Relaxed crystal structures

Sc2In2S (R-3m), relaxed in r2SCAN+rVV10:
{"group": "R-3m", "cell": {"a": 3.503, "c": 31.443}, "sites": [["Sc", "6c", 0, 0, 0.2854], ["In", "6c", 0, 0, 0.4553], ["S", "3a", 0, 0, 0]]}

ScInSnS3 (P21/m), relaxed in r2SCAN+rVV10:
{"group": "P2_1/m", "cell": {"a": 8.507, "b": 3.758, "c": 9.287, "beta": 101.68}, "sites": [["Sc", "2e", 0.0883, 0.25, 0.1724], ["In", "2e", 0.6644, 0.75, 0.1487], ["Sn", "2e", 0.2676, 0.75, 0.5117], ["S", "2e", 0.8158, 0.25, 0.9868], ["S", "2e", 0.9891, 0.75, 0.3192], ["S", "2e", 0.3583, 0.25, 0.3552]]}

KScSnS3 (P21/m), relaxed in r2SCAN+rVV10:
{"group": "P2_1/m", "cell": {"a": 7.943, "b": 3.837, "c": 9.607, "beta": 95.58}, "sites": [["Sc", "2e", 0.0832, 0.25, 0.1566], ["K", "2e", 0.5991, 0.75, 0.1797], ["Sn", "2e", 0.2437, 0.75, 0.4799], ["S", "2e", 0.8029, 0.25, 0.9927], ["S", "2e", 0.9748, 0.75, 0.3107], ["S", "2e", 0.3584, 0.25, 0.3268]]}

ScInS3 (P3m1), relaxed in r2SCAN+rVV10:
{"group": "P3m1", "cell": {"a": 3.838, "c": 9.183}, "sites": [["S", "1a", 0, 0, 0.15], ["Sc", "1b", "1/3", "2/3", 0.2805], ["S", "1c", "2/3", "1/3", 0.4453], ["In", "1c", "2/3", "1/3", 0.7073], ["S", "1b", "1/3", "2/3", 0.829]]}

CsScHf3Se8 (P-3m1), relaxed in r2SCAN+rVV10:
{"group": "P-3m1", "cell": {"a": 7.58, "c": 8.849}, "sites": [["Cs", "1b", 0, 0, 0.5], ["Sc", "1a", 0, 0, 0], ["Hf", "3e", 0.5, 0, 0], ["Se", "6i", 0.1691, 0.8309, 0.1738], ["Se", "2d", "1/3", "2/3", 0.8244]]}

CsSc9In8Hf3Se24 (R-3m), relaxed in r2SCAN+rVV10:
{"group": "R-3m", "cell": {"a": 7.707, "c": 72.318}, "sites": [["Cs", "3b", 0, 0, 0.5], ["Hf", "3a", 0, 0, 0], ["Sc", "9e", 0.5, 0, 0], ["Hf", "6c", 0, 0, 0.1081], ["Sc", "18h", 0.5018, 0.4982, 0.1076], ["In", "6c", 0, 0, 0.7221], ["In", "18h", 0.1697, 0.8303, 0.055], ["Se", "6c", 0, 0, 0.3544], ["Se", "18h", 0.8358, 0.1642, 0.0213], ["Se", "6c", 0, 0, 0.4185], ["Se", "18h", 0.836, 0.164, 0.085], ["Se", "6c", 0, 0, 0.7941], ["Se", "18h", 0.1642, 0.8358, 0.1275]]}

CsSc15In14Hf6Se42 (R-3), relaxed in r2SCAN+rVV10:
{"group": "R-3", "cell": {"a": 10.177, "c": 71.884}, "sites": [["Cs", "3b", 0, 0, 0.5], ["Sc", "3a", 0, 0, 0], ["Sc", "18f", 0.2856, 0.856, 0.0003], ["Sc", "6c", 0, 0, 0.1082], ["Sc", "18f", 0.2852, 0.8581, 0.1076], ["Hf", "18f", 0.7181, 0.1419, 0.1085], ["In", "6c", 0, 0, 0.7195], ["In", "18f", 0.3814, 0.4761, 0.055], ["In", "18f", 0.9524, 0.1926, 0.0523], ["Se", "6c", 0, 0, 0.3552], ["Se", "18f", 0.6195, 0.5231, 0.0213], ["Se", "18f", 0.0462, 0.8087, 0.0216], ["Se", "6c", 0, 0, 0.4185], ["Se", "18f", 0.6202, 0.5205, 0.0858], ["Se", "18f", 0.0422, 0.8051, 0.0855], ["Se", "6c", 0, 0, 0.7951], ["Se", "18f", 0.3817, 0.4739, 0.128], ["Se", "18f", 0.9499, 0.1908, 0.1284]]}

BaSc10In8Hf2Se24 (R-3m), no spin, relaxed in r2SCAN+rVV10:
{"group": "R-3m", "cell": {"a": 7.717, "c": 69.184}, "sites": [["Ba", "3b", 0, 0, 0.5], ["Sc", "3a", 0, 0, 0], ["Sc", "9e", 0.5, 0, 0], ["Hf", "6c", 0, 0, 0.112], ["Sc", "18h", 0.5026, 0.4974, 0.1121], ["In", "6c", 0, 0, 0.718], ["In", "18h", 0.1687, 0.8313, 0.0572], ["Se", "6c", 0, 0, 0.3556], ["Se", "18h", 0.8339, 0.1661, 0.0223], ["Se", "6c", 0, 0, 0.4225], ["Se", "18h", 0.8366, 0.1634, 0.0892], ["Se", "6c", 0, 0, 0.7999], ["Se", "18h", 0.1636, 0.8364, 0.1335]]}

CsSc13In12Hf5Se36 (P2/m), relaxed in r2SCAN+rVV10:
{"group": "P2/m", "cell": {"a": 6.669, "b": 11.547, "c": 24.153, "beta": 95.06}, "sites": [["Cs", "1g", 0.5, 0, 0.5], ["Hf", "1a", 0, 0, 0], ["Sc", "1e", 0.5, 0.5, 0], ["Sc", "2i", 0, 0.3341, 0], ["Sc", "2j", 0.5, 0.1672, 0], ["Se", "2m", 0.3484, 0, 0.0638], ["Se", "4o", 0.3546, 0.333, 0.064], ["Se", "2n", 0.8538, 0.5, 0.0642], ["Se", "4o", 0.8556, 0.1636, 0.0639], ["In", "2m", 0.7187, 0, 0.1656], ["In", "4o", 0.7199, 0.3331, 0.1676], ["In", "2n", 0.2127, 0.5, 0.1538], ["In", "4o", 0.2232, 0.1696, 0.1649], ["Se", "2m", 0.411, 0, 0.2561], ["Se", "4o", 0.4175, 0.336, 0.2562], ["Se", "2n", 0.9092, 0.5, 0.2561], ["Se", "4o", 0.9192, 0.1639, 0.256], ["Hf", "2m", 0.1065, 0, 0.325], ["Hf", "2n", 0.604, 0.5, 0.3264], ["Sc", "4o", 0.1029, 0.3355, 0.3235], ["Sc", "4o", 0.6044, 0.1688, 0.3228], ["Se", "2m", 0.7951, 0, 0.383], ["Se", "4o", 0.7881, 0.3346, 0.3839], ["Se", "2n", 0.2921, 0.5, 0.384], ["Se", "4o", 0.2874, 0.1659, 0.3833]]}

RbSc12In11Ta4Se36 (P-6m2), relaxed in r2SCAN+rVV10:
{"group": "P-6m2", "cell": {"a": 11.452, "c": 15.557}, "sites": [["Rb", "1b", 0, 0, 0.5], ["In", "2g", 0, 0, 0.2514], ["Ta", "2h", "1/3", "2/3", 0.2598], ["Ta", "2i", "2/3", "1/3", 0.2615], ["Sc", "12o", 0.3333, 0.0006, 0.2469], ["In", "3j", 0.224, 0.776, 0], ["In", "3j", 0.5502, 0.4498, 0], ["In", "3j", 0.8836, 0.1164, 0], ["Se", "6n", 0.1133, 0.8867, 0.1403], ["Se", "6n", 0.4386, 0.5614, 0.1515], ["Se", "6n", 0.7705, 0.2295, 0.1485], ["Se", "6n", 0.8849, 0.1151, 0.3432], ["Se", "6n", 0.2256, 0.7744, 0.3449], ["Se", "6n", 0.5592, 0.4408, 0.3443]]}

CsSc12In11Ta4Se36 (C2/m), relaxed in r2SCAN+rVV10:
{"group": "C2/m", "cell": {"a": 19.894, "b": 11.46, "c": 16.829, "beta": 105.27}, "sites": [["Cs", "2c", 0, 0, 0.5], ["In", "2a", 0, 0, 0], ["In", "4g", 0, 0.3382, 0], ["In", "4i", 0.3359, 0, -0.0132], ["In", "8j", 0.3356, 0.3251, 1.0093], ["In", "4i", 0.948, 0, 0.2483], ["Ta", "4i", 0.6096, 0, 0.2523], ["Ta", "4i", 0.2779, 0, 0.2455], ["Sc", "8j", 0.9419, 0.3345, 0.2403], ["Sc", "8j", 0.6095, 0.3351, 0.2377], ["Sc", "8j", 0.2743, 0.3316, 0.2361], ["Se", "4i", 0.8032, 0, 0.1295], ["Se", "8j", 0.9758, 0.1697, 0.1392], ["Se", "4i", 0.4839, 0, 0.1495], ["Se", "8j", 0.1396, 0.3413, 0.1471], ["Se", "4i", 0.1481, 0, 0.1402], ["Se", "8j", 0.3081, 0.1567, 0.1432], ["Se", "4i", 0.0812, 0, 0.3335], ["Se", "8j", 0.4039, 0.3295, 0.3297], ["Se", "4i", 0.7375, 0, 0.3291], ["Se", "8j", 0.0766, 0.3371, 0.3336], ["Se", "4i", 0.4019, 0, 0.332], ["Se", "8j", 0.2427, 0.16, 0.3287]]}

CsSc12In11Ta4Se36 (P-1), relaxed in r2SCAN+rVV10:
{"group": "P-1", "cell": {"a": 11.468, "b": 11.488, "c": 16.863, "alpha": 103.13, "beta": 103.27, "gamma": 59.86}, "sites": [["Cs", "1b", 0, 0, 0.5], ["In", "1a", 0, 0, 0], ["In", "2i", 0.6625, 0.3415, 0.0111], ["In", "2i", 0.3368, 0.3356, 0.986], ["In", "2i", 0.0138, 0.66, 0.0119], ["In", "2i", 0.6617, 0.0089, 0.008], ["In", "2i", 0.9525, 0.9447, 0.2494], ["Ta", "2i", 0.6094, 0.6105, 0.253], ["Ta", "2i", 0.2793, 0.2763, 0.2455], ["Sc", "2i", 0.6082, 0.2763, 0.2399], ["Sc", "2i", 0.2765, 0.6068, 0.2409], ["Sc", "2i", 0.2751, 0.9444, 0.238], ["Sc", "2i", 0.9453, 0.2739, 0.2381], ["Sc", "2i", 0.9442, 0.6053, 0.2365], ["Sc", "2i", 0.6068, 0.9413, 0.2353], ["Se", "2i", 0.8038, 0.802, 0.1292], ["Se", "2i", 0.8062, 0.1463, 0.1388], ["Se", "2i", 0.1442, 0.8075, 0.141], ["Se", "2i", 0.4832, 0.4851, 0.1501], ["Se", "2i", 0.7987, 0.4813, 0.1479], ["Se", "2i", 0.4806, 0.798, 0.1475], ["Se", "2i", 0.1487, 0.1477, 0.1407], ["Se", "2i", 0.1519, 0.4646, 0.1435], ["Se", "2i", 0.4654, 0.1509, 0.1429], ["Se", "2i", 0.0824, 0.081, 0.3342], ["Se", "2i", 0.0766, 0.7308, 0.3314], ["Se", "2i", 0.7359, 0.0723, 0.3283], ["Se", "2i", 0.7386, 0.737, 0.3291], ["Se", "2i", 0.7403, 0.4131, 0.3335], ["Se", "2i", 0.4143, 0.739, 0.3342], ["Se", "2i", 0.4037, 0.4001, 0.3318], ["Se", "2i", 0.0841, 0.4014, 0.3286], ["Se", "2i", 0.4047, 0.0815, 0.3288]]}

CsSc13In12Hf5Se36 (P-1), relaxed in r2SCAN+rVV10:
{"group": "P-1", "cell": {"a": 6.655, "b": 11.553, "c": 23.581, "alpha": 90.35, "beta": 95.11, "gamma": 89.98}, "sites": [["Cs", "1f", 0.5, 0, 0.5], ["Hf", "1a", 0, 0, 0], ["Sc", "1e", 0.5, 0.5, 0], ["Sc", "2i", 0.0002, 0.3321, 0], ["Sc", "2i", 0.5001, 0.1661, 0], ["Se", "2i", 0.3496, 0.0009, 0.0659], ["Se", "2i", 0.3558, 0.3339, 0.0656], ["Se", "2i", 0.3556, 0.6677, 0.0657], ["Se", "2i", 0.8546, 0.5008, 0.0655], ["Se", "2i", 0.8548, 0.1642, 0.0654], ["Se", "2i", 0.8547, 0.8375, 0.0654], ["In", "2i", 0.4833, 0.345, 0.4816], ["In", "2i", 0.7216, 0.3295, 0.1641], ["In", "2i", 0.72, 0.674, 0.1635], ["In", "2i", 0.2151, 0.5016, 0.159], ["In", "2i", 0.2185, 0.1663, 0.1648], ["In", "2i", 0.218, 0.8384, 0.1646], ["Se", "2i", 0.413, 0.0034, 0.2593], ["Se", "2i", 0.419, 0.341, 0.2617], ["Se", "2i", 0.4177, 0.6656, 0.2615], ["Se", "2i", 0.9099, 0.5033, 0.262], ["Se", "2i", 0.9188, 0.1689, 0.2601], ["Se", "2i", 0.9172, 0.8384, 0.2597], ["Hf", "2i", 0.1046, 0.002, 0.3256], ["Hf", "2i", 0.606, 0.5063, 0.3308], ["Sc", "2i", 0.1028, 0.3372, 0.327], ["Sc", "2i", 0.0985, 0.6721, 0.3276], ["Sc", "2i", 0.6063, 0.1706, 0.3266], ["Sc", "2i", 0.6043, 0.8369, 0.3273], ["Se", "2i", 0.7987, 0.0053, 0.3889], ["Se", "2i", 0.7889, 0.3395, 0.393], ["Se", "2i", 0.7877, 0.6709, 0.3928], ["Se", "2i", 0.2925, 0.5051, 0.3933], ["Se", "2i", 0.2875, 0.171, 0.39], ["Se", "2i", 0.2853, 0.8386, 0.3893]]}

CsSc13In12Hf5Se36 (P2/m), relaxed in r2SCAN+rVV10:
{"group": "P2/m", "cell": {"a": 6.646, "b": 11.545, "c": 24.575, "beta": 102.32}, "sites": [["Cs", "1g", 0.5, 0, 0.5], ["Hf", "1a", 0, 0, 0], ["Sc", "1e", 0.5, 0.5, 0], ["Sc", "2i", 0, 0.3321, 0], ["Sc", "2j", 0.5, 0.1659, 0], ["Se", "2m", 0.38, 0, 0.0646], ["Se", "4o", 0.3859, 0.3329, 0.0643], ["Se", "2n", 0.8844, 0.5, 0.0641], ["Se", "4o", 0.8845, 0.1633, 0.064], ["In", "2n", 1.1962, 0.5, 0.4663], ["In", "4o", 0.7977, 0.3268, 0.162], ["In", "2n", 0.2863, 0.5, 0.1529], ["In", "4o", 0.2912, 0.1631, 0.1613], ["Se", "2m", 0.5317, 0, 0.255], ["Se", "4o", 0.5399, 0.3361, 0.256], ["Se", "2n", 1.0279, 0.5, 0.2559], ["Se", "4o", 1.0349, 0.1641, 0.255], ["Hf", "2m", 0.2529, 0, 0.3208], ["Hf", "2n", 0.7551, 0.5, 0.3219], ["Sc", "4o", 0.2519, 0.3318, 0.32], ["Sc", "4o", 0.7542, 0.1639, 0.3212], ["Se", "2m", 0.9752, 0, 0.384], ["Se", "4o", 0.9678, 0.3353, 0.3847], ["Se", "2n", 0.4706, 0.5, 0.3834], ["Se", "4o", 0.4656, 0.1667, 0.3814]]}

CsSc15In12Hf3Se36 (P2/m), no spin, relaxed in r2SCAN+rVV10:
{"group": "P2/m", "cell": {"a": 6.675, "b": 11.609, "c": 24.059, "beta": 95.06}, "sites": [["Cs", "1g", 0.5, 0, 0.5], ["Hf", "1a", 0, 0, 0], ["Sc", "1e", 0.5, 0.5, 0], ["Sc", "2i", 0, 0.3318, 0], ["Sc", "2j", 0.5, 0.1652, 0], ["Se", "2m", 0.3489, 0, 0.0645], ["Se", "4o", 0.3557, 0.3328, 0.0638], ["Se", "2n", 0.8548, 0.5, 0.0639], ["Se", "4o", 0.8543, 0.1633, 0.0639], ["In", "2n", 0.9817, 0.5, 0.4424], ["In", "4o", 0.7254, 0.3256, 0.1641], ["In", "2n", 0.2164, 0.5, 0.1482], ["In", "4o", 0.2133, 0.1629, 0.1623], ["Se", "2m", 0.4136, 0, 0.2534], ["Se", "4o", 0.421, 0.337, 0.257], ["Se", "2n", 0.9114, 0.5, 0.2574], ["Se", "4o", 0.9139, 0.1679, 0.2555], ["Sc", "2m", 0.1025, 0, 0.3215], ["Hf", "2n", 0.6082, 0.5, 0.3179], ["Sc", "4o", 0.1062, 0.3249, 0.3207], ["Sc", "4o", 0.5973, 0.1573, 0.3202], ["Se", "2m", 0.789, 0, 0.3826], ["Se", "4o", 0.7853, 0.3354, 0.386], ["Se", "2n", 0.2973, 0.5, 0.3848], ["Se", "4o", 0.2892, 0.1676, 0.3828]]}
